Relaxed point defects in InAl3Sb4 (P-43m)

Each is one defect in a periodic cell, named by the atoms that it adds and removes. Nearby atoms may have rearranged, and its site needn't be the most stable one. Unless it was free, the lattice is the bulk crystal's, which may come from another functional.

Co in place of one Al atom (Al17CoIn6Sb24, atomic moments summing to 1.9 μB), loosely relaxed in r2SCAN+rVV10:
48
Lattice="-6.2446 -6.2446 6.2446 -6.2446 6.2446 6.2446 -6.2446 0 -12.4892" pbc="T T T"
Sb -7.856 -1.574 -10.852
Al -9.353 0.082 -9.365
Sb -10.835 -1.59 -7.863
Sb -7.84 1.777 -7.9
Sb -10.913 4.655 -7.806
Al -9.328 -3.132 -6.277
In -6.237 0.079 -6.306
In -12.492 -6.165 -6.192
In -12.511 -0.096 -6.2
Al -9.41 3.125 -6.206
Sb -7.827 -1.586 -4.687
Sb -10.908 -4.471 -4.579
Sb -14.083 -1.77 -4.566
Sb -10.909 1.57 -4.621
Co -12.494 -3.126 -3.118
Al -15.594 -0.063 -3.109
Al -9.391 -0.063 -3.138
Al -3.124 -0.003 -3.126
Al -12.492 3.126 -3.121
Al -6.282 3.119 -3.13
Sb -10.904 -1.769 -1.673
Sb -7.823 -4.619 -1.602
Sb -4.625 -1.627 -1.616
Sb -14.075 1.569 -1.624
Sb -7.893 1.582 -1.63
Sb -10.874 4.665 -1.636
Al -9.337 -3.127 0.02
In -12.465 -0.092 -0.048
In -6.255 -0.008 -0.017
Al -9.376 3.129 -0.021
Sb -10.876 -4.617 1.618
Sb -14.14 -1.583 1.622
Sb -7.841 -1.612 1.624
Sb -10.877 1.579 1.569
Sb -4.671 1.626 1.602
Sb -7.861 4.619 1.615
Al -6.214 -3.122 3.128
Al -9.37 -0.002 3.121
Al -15.627 0.081 3.119
Al -12.476 3.122 3.084
Al -6.266 3.117 3.164
Sb -7.86 -4.619 4.624
Sb -10.893 -1.619 4.616
Sb -7.864 1.574 4.68
Al -9.397 -3.13 6.226
In -12.475 -0.008 6.254
Al -9.359 3.131 6.271
Sb -10.845 1.585 7.875

Co in place of one Al atom (Al17CoIn6Sb24, charge +2, atomic moments summing to 1.8 μB), loosely relaxed in r2SCAN+rVV10:
48
Lattice="-6.2446 -6.2446 6.2446 -6.2446 6.2446 6.2446 -6.2446 0 -12.4892" pbc="T T T"
Sb -7.871 -1.596 -10.845
Sb -7.876 1.784 -7.974
Sb -10.877 -1.612 -7.843
Al -9.328 -3.104 -6.252
In -6.188 0.081 -6.335
In -12.544 -6.164 -6.165
In -12.495 -0.103 -6.16
Al -9.412 3.147 -6.231
Sb -7.81 -1.544 -4.703
Sb -10.897 1.603 -4.635
Sb -10.873 -4.458 -4.5
Sb -14.092 -1.746 -4.466
Al -9.35 -0.009 -3.169
Co -12.496 -3.167 -3.12
Al -15.632 -0.007 -3.077
Al -3.119 0.001 -3.123
Al -12.491 3.126 -3.121
Al -6.256 3.112 -3.112
Sb -10.892 -1.755 -1.775
Sb -7.805 -4.617 -1.631
Sb -4.615 -1.627 -1.629
Sb -14.086 1.606 -1.606
Sb -7.876 1.599 -1.614
Sb -10.86 4.646 -1.644
Sb -17.175 -1.548 -1.547
In -12.487 -0.108 -0.094
Al -9.338 -3.144 -0.034
In -6.247 -0.022 -0.019
Al -9.374 3.122 -0.006
Sb -10.867 -4.593 1.603
Sb -14.105 -1.605 1.604
Sb -7.861 -1.616 1.59
Sb -10.87 1.545 1.551
Sb -4.68 1.623 1.635
Sb -7.866 4.621 1.627
Al -6.24 -3.127 3.107
Al -15.582 0.02 3.129
Al -9.371 -0.036 3.121
Al -3.151 0.015 3.118
Al -12.458 3.119 3.053
Al -6.284 3.115 3.187
Sb -7.871 -4.585 4.644
Sb -10.875 -1.625 4.649
Sb -7.874 1.547 4.691
Al -9.397 -3.138 6.285
In -12.482 -0.021 6.253
Al -9.361 3.12 6.258
Sb -10.863 1.6 7.862

Co in place of one Al atom (Al17CoIn6Sb24, charge -2, atomic moments summing to 1.8 μB), loosely relaxed in r2SCAN+rVV10:
48
Lattice="-6.2446 -6.2446 6.2446 -6.2446 6.2446 6.2446 -6.2446 0 -12.4892" pbc="T T T"
Sb -7.85 -1.574 -10.866
Al -9.363 0.03 -9.31
Sb -7.85 1.697 -7.887
Sb -10.88 -1.613 -7.839
In -6.31 0.035 -6.281
In -12.423 -6.209 -6.214
Al -9.355 -3.164 -6.25
Al -9.382 3.082 -6.234
Sb -10.89 -4.549 -4.598
Sb -7.87 -1.6 -4.636
Sb -10.899 1.593 -4.624
Sb -13.983 -1.744 -4.502
Al -15.553 -0.048 -3.17
Co -12.492 -3.281 -3.123
Al -6.263 -3.115 -3.129
Al -9.427 -0.044 -3.075
Al -3.126 0.026 -3.122
Al -12.493 3.116 -3.122
Sb -10.993 -1.746 -1.746
Sb -7.869 -4.625 -1.604
Sb -17.111 -1.606 -1.611
Sb -4.637 -1.602 -1.614
Sb -14.082 1.59 -1.619
Sb -7.877 1.617 -1.619
Sb -10.883 4.667 -1.625
In -12.422 -0.068 -0.065
Al -9.417 -3.06 -0.044
In -6.255 0.019 0.005
Al -9.382 3.147 -0.007
Sb -10.882 -4.629 1.588
Sb -14.099 -1.606 1.593
Sb -7.867 -1.606 1.612
Sb -10.896 1.618 1.596
Sb -4.623 1.619 1.607
Sb -7.854 4.646 1.615
Al -12.495 -3.12 3.109
Al -6.247 -3.122 3.135
Al -15.619 0.031 3.067
Al -9.37 0.032 3.121
Al -6.235 3.126 3.13
Sb -10.868 -1.609 4.63
Sb -7.845 1.617 4.65
Sb -7.86 -4.629 4.659
In -12.478 0.017 6.236
Al -9.322 -3.059 6.292
In -6.309 -0.068 6.304
Al -9.356 3.147 6.257
Sb -10.86 1.614 7.866

Co in place of one Al atom (Al17CoIn6Sb24, charge -3, atomic moments summing to 1.5 μB), loosely relaxed in r2SCAN+rVV10:
48
Lattice="-6.2446 -6.2446 6.2446 -6.2446 6.2446 6.2446 -6.2446 0 -12.4892" pbc="T T T"
Sb -7.857 -1.588 -10.865
Al -9.348 0.017 -9.297
Sb -7.786 1.707 -7.977
Sb -10.881 -1.616 -7.823
In -6.341 0.035 -6.296
Al -9.345 3.05 -6.3
Al -9.392 -3.184 -6.213
In -12.552 -0.073 -6.165
Sb -10.941 -4.585 -4.574
Sb -7.889 -1.604 -4.626
Sb -10.884 1.603 -4.635
Sb -14.007 -1.741 -4.492
Co -12.392 -3.142 -3.083
Al -6.271 -3.091 -3.105
Al -9.4 -0.001 -3.073
Al -3.13 0.034 -3.119
Al -12.493 3.107 -3.112
Sb -10.92 -1.65 -1.665
Sb -7.894 -4.623 -1.624
Sb -4.634 -1.592 -1.604
Sb -14.106 1.588 -1.607
Sb -7.86 1.65 -1.601
Sb -10.883 4.657 -1.61
Al -9.397 -3.069 -0.02
In -18.645 -0.017 0.015
In -12.427 -0.014 -0.015
In -6.251 0.02 0.014
Al -9.381 3.151 0.012
Sb -10.9 -4.633 1.574
Sb -14.104 -1.631 1.574
Sb -7.867 -1.6 1.636
Sb -4.613 1.604 1.613
Sb -10.9 1.662 1.64
Sb -7.851 4.655 1.622
Al -15.632 0.007 3.05
Al -12.489 -3.106 3.11
Al -6.248 -3.122 3.15
Al -9.371 0.052 3.132
Al -6.23 3.111 3.116
Sb -10.866 -1.597 4.633
Sb -7.852 -4.648 4.676
Sb -7.826 1.61 4.656
In -12.497 0.029 6.23
Al -9.324 -3.064 6.295
Al -9.353 3.143 6.251
Sb -10.871 1.623 7.86
Al -9.318 -0.045 9.31
Sb -10.858 -1.634 10.842

Co in place of one Al atom (Al17CoIn6Sb24, charge -1, atomic moments summing to 2.5 μB), loosely relaxed in r2SCAN+rVV10:
48
Lattice="-6.2446 -6.2446 6.2446 -6.2446 6.2446 6.2446 -6.2446 0 -12.4892" pbc="T T T"
Sb -7.859 -1.601 -10.872
Al -9.353 0.019 -9.334
Sb -7.809 1.68 -7.923
Sb -10.872 -1.613 -7.844
In -6.28 0.021 -6.283
Al -9.354 3.09 -6.261
In -12.453 -6.221 -6.21
Al -9.384 -3.153 -6.221
In -12.519 -0.044 -6.207
Sb -10.935 -4.56 -4.561
Sb -14.055 -1.684 -4.556
Sb -7.861 -1.601 -4.642
Sb -10.883 1.605 -4.636
Co -12.494 -3.122 -3.117
Al -6.255 -3.124 -3.136
Al -15.591 -0.02 -3.137
Al -9.391 -0.016 -3.106
Al -3.125 0.015 -3.124
Al -12.494 3.118 -3.12
Al -6.251 3.124 -3.135
Sb -10.925 -1.685 -1.687
Sb -7.859 -4.636 -1.61
Sb -17.12 -1.607 -1.601
Sb -4.633 -1.614 -1.621
Sb -14.104 1.605 -1.604
Sb -7.863 1.612 -1.615
Sb -10.875 4.643 -1.619
Al -9.386 -3.099 -0.021
In -12.46 -0.044 -0.042
In -6.247 0 -0.002
Al -9.371 3.13 -0.002
Sb -10.884 -4.635 1.594
Sb -14.109 -1.607 1.6
Sb -7.861 -1.612 1.612
Sb -10.887 1.605 1.595
Sb -4.632 1.607 1.612
Sb -7.855 4.635 1.618
Al -6.244 -3.122 3.133
Al -15.63 0.023 3.09
Al -9.368 0.011 3.119
Al -6.239 3.12 3.134
Sb -7.856 -4.635 4.65
Sb -10.871 -1.616 4.628
Sb -7.851 1.604 4.647
In -12.483 0 6.24
Al -9.364 3.128 6.25
Al -9.35 -3.099 6.269
Sb -10.873 1.61 7.862

Co in place of one Al atom (Al17CoIn6Sb24, charge +1, atomic moments summing to 1.2 μB), loosely relaxed in r2SCAN+rVV10:
48
Lattice="-6.2446 -6.2446 6.2446 -6.2446 6.2446 6.2446 -6.2446 0 -12.4892" pbc="T T T"
Sb -7.871 -1.594 -10.857
Sb -7.863 1.76 -7.971
Sb -10.866 -1.617 -7.851
Sb -10.923 4.682 -7.794
Al -9.327 -3.112 -6.257
In -6.202 0.088 -6.345
In -12.522 -6.156 -6.162
In -12.494 -0.102 -6.174
Al -9.402 3.139 -6.238
Sb -7.809 -1.56 -4.708
Sb -10.897 1.594 -4.639
Sb -10.876 -4.481 -4.515
Sb -14.09 -1.754 -4.481
Al -9.348 -0.012 -3.176
Co -12.491 -3.148 -3.122
Al -15.624 -0.013 -3.079
Al -3.121 -0.003 -3.127
Al -12.488 3.132 -3.127
Al -6.254 3.112 -3.121
Sb -10.884 -1.759 -1.767
Sb -7.793 -4.637 -1.626
Sb -4.625 -1.634 -1.636
Sb -14.078 1.595 -1.613
Sb -7.877 1.592 -1.626
Sb -10.855 4.647 -1.642
In -12.478 -0.105 -0.087
Al -9.332 -3.162 -0.03
In -6.254 -0.023 -0.026
Al -9.365 3.119 -0.007
Sb -10.868 -4.612 1.602
Sb -14.109 -1.61 1.602
Sb -7.863 -1.623 1.592
Sb -10.87 1.548 1.552
Sb -4.692 1.607 1.617
Sb -7.856 4.616 1.627
Al -6.237 -3.132 3.109
Al -15.58 0.033 3.128
Al -9.368 -0.025 3.116
Al -3.148 0.032 3.109
Al -12.468 3.118 3.051
Al -6.268 3.116 3.184
Sb -7.866 -4.609 4.638
Sb -10.869 -1.628 4.641
Sb -7.864 1.547 4.684
Al -9.364 3.119 6.247
Al -9.398 -3.155 6.271
In -12.471 -0.02 6.258
Sb -10.853 1.594 7.865
